Relaxed structures: Nb(110) on TiC(001) (rock salt structure)

The metal film is strained to fit the substrate, and the learned potential PET-MAD placed it. DFT then relaxed the substrate's upper half and the film's two nearest planes, with the rest of the film rigid.

The substrate's slab alone (40 C and 40 Ti atoms), relaxed in r2SCAN+rVV10:
80
Lattice="-6.1106 6.1106 0 -9.1659 -6.1106 0 0 0 26.89" pbc="T T F"
C -7.638 -4.584 5.5
C -10.693 -1.529 5.5
C -7.638 -1.529 5.5
C -4.583 -1.529 5.5
C -10.693 1.527 5.5
C -7.638 1.527 5.5
C -4.583 1.527 5.5
C -1.527 1.527 5.5
C -7.638 4.582 5.5
C -4.583 4.582 5.5
Ti -9.165 -3.056 5.599
Ti -6.11 -3.056 5.599
Ti -12.221 0 5.599
Ti -9.165 0 5.599
Ti -6.11 0 5.599
Ti -3.055 0 5.599
Ti 0 0 5.599
Ti -9.165 3.055 5.599
Ti -6.11 3.055 5.599
Ti -3.055 3.055 5.599
Ti -7.638 -4.583 7.687
C -9.166 -3.055 7.687
C -6.111 -3.055 7.687
Ti -10.694 -1.528 7.687
Ti -7.638 -1.528 7.687
Ti -4.583 -1.528 7.687
C -12.221 0 7.687
C -9.166 0 7.687
C -6.111 0 7.687
C -3.055 0 7.687
C 0 0 7.687
Ti -10.694 1.528 7.687
Ti -7.638 1.528 7.687
Ti -4.583 1.528 7.687
Ti -1.528 1.528 7.687
C -9.166 3.055 7.687
C -6.111 3.055 7.687
C -3.055 3.055 7.687
Ti -7.638 4.583 7.687
Ti -4.583 4.583 7.687
C -7.638 -4.583 9.841
Ti -9.166 -3.055 9.825
Ti -6.111 -3.055 9.825
C -10.694 -1.528 9.841
C -7.638 -1.528 9.841
C -4.583 -1.528 9.841
Ti -12.221 0 9.825
Ti -9.166 0 9.825
Ti -6.111 0 9.825
Ti -3.055 0 9.825
Ti 0 0 9.825
C -10.694 1.528 9.841
C -7.638 1.528 9.841
C -4.583 1.528 9.841
C -1.528 1.528 9.841
Ti -9.166 3.055 9.825
Ti -6.111 3.055 9.825
Ti -3.055 3.055 9.825
C -7.638 4.583 9.841
C -4.583 4.583 9.841
Ti -7.638 -4.583 11.923
Ti -10.693 -1.528 11.923
Ti -7.638 -1.528 11.923
Ti -4.583 -1.528 11.923
Ti -10.693 1.528 11.923
Ti -7.638 1.528 11.923
Ti -4.583 1.528 11.923
Ti -1.527 1.528 11.923
Ti -7.638 4.583 11.923
Ti -4.583 4.583 11.923
C -9.166 -3.054 12.026
C -6.111 -3.054 12.026
C -12.222 0.001 12.026
C -9.166 0.001 12.026
C -6.111 0.001 12.026
C -3.056 0.001 12.026
C 0 0.001 12.026
C -9.166 3.056 12.026
C -6.111 3.056 12.026
C -3.056 3.056 12.026

The strained film alone (48 Nb atoms), relaxed in r2SCAN+rVV10:
48
Lattice="-6.1106 6.1106 0 -9.1659 -6.1106 0 0 0 26.89" pbc="T T F"
Nb -7.603 -4.429 14.376
Nb -9.64 -2.392 14.376
Nb -6.33 -1.883 14.376
Nb -3.02 -1.373 14.376
Nb -11.677 -0.355 14.376
Nb -8.367 0.154 14.376
Nb -5.057 0.663 14.376
Nb -1.747 1.173 14.376
Nb -10.404 2.191 14.376
Nb -7.094 2.7 14.376
Nb -3.784 3.21 14.376
Nb -5.821 5.247 14.376
Nb -9.261 -4.682 16.584
Nb -11.298 -2.646 16.584
Nb -7.988 -2.136 16.584
Nb -4.678 -1.627 16.584
Nb -13.335 -0.609 16.584
Nb -10.025 -0.099 16.584
Nb -6.715 0.41 16.584
Nb -3.405 0.919 16.584
Nb -12.062 1.937 16.584
Nb -8.752 2.447 16.584
Nb -5.442 2.956 16.584
Nb -7.479 4.993 16.584
Nb -7.607 -4.427 18.904
Nb -9.644 -2.39 18.904
Nb -6.334 -1.881 18.904
Nb -3.024 -1.372 18.904
Nb -11.681 -0.353 18.904
Nb -8.371 0.156 18.904
Nb -5.061 0.665 18.904
Nb -1.751 1.174 18.904
Nb -10.408 2.193 18.904
Nb -7.098 2.702 18.904
Nb -3.788 3.211 18.904
Nb -5.825 5.248 18.904
Nb -9.262 -4.682 21.234
Nb -11.299 -2.645 21.234
Nb -7.989 -2.136 21.234
Nb -4.679 -1.626 21.234
Nb -13.336 -0.608 21.234
Nb -10.026 -0.099 21.234
Nb -6.716 0.41 21.234
Nb -3.406 0.92 21.234
Nb -12.063 1.938 21.234
Nb -8.753 2.447 21.234
Nb -5.443 2.957 21.234
Nb -7.48 4.994 21.234
